Relaxed point defects in Hf2Ti6ScN11 (Cm)

Each is one defect in a periodic cell, named by the atoms that it adds and removes. Nearby atoms may have rearranged, and its site needn't be the most stable one. Unless it was free, the lattice is the bulk crystal's, which may come from another functional.

One interstitial He atom (HeHf4N22Sc2Ti12), relaxed in r2SCAN with the lattice free:
41
Lattice="-0.0013 6.0908 0.0007 -2.1326 0.0012 7.2634 7.9157 1.5218 7.2715" pbc="T T T"
N 1.135 3.049 1.836
N 1.134 6.089 1.838
Ti 0.182 1.524 2.672
Ti 0.178 4.568 2.672
Ti 2.662 3.049 3.175
Ti 2.663 6.088 3.175
N 1.546 1.525 4.22
N 1.55 4.57 4.222
N 4.045 3.048 4.83
N 4.043 6.09 4.829
Sc 0.355 3.05 5.358
Sc 0.356 6.089 5.358
Ti 3.035 4.566 5.949
Ti 3.028 1.522 5.961
N -1.042 1.526 6.135
N -1.013 4.57 6.168
N 1.929 3.053 6.722
N 1.928 6.088 6.723
N 3.861 1.521 7.704
N 3.864 4.568 7.706
He 0.402 1.523 7.858
N 6.712 3.046 8.27
N 6.712 6.093 8.269
Ti 2.693 3.059 8.464
Ti 2.693 6.084 8.461
Hf 5.386 1.525 9.087
Hf 5.391 4.57 9.091
N 1.758 1.524 9.644
N 1.722 4.571 9.597
N 4.219 3.05 10.212
N 4.224 6.088 10.217
N 6.824 1.522 10.853
N 6.828 4.57 10.851
Ti 3.097 1.525 11.286
Ti 3.118 4.571 11.288
Ti 5.626 3.044 11.838
Ti 5.625 6.1 11.839
N 4.612 1.521 12.621
N 4.603 4.573 12.618
Hf 5.765 1.523 14.492
Hf 5.763 4.572 14.49
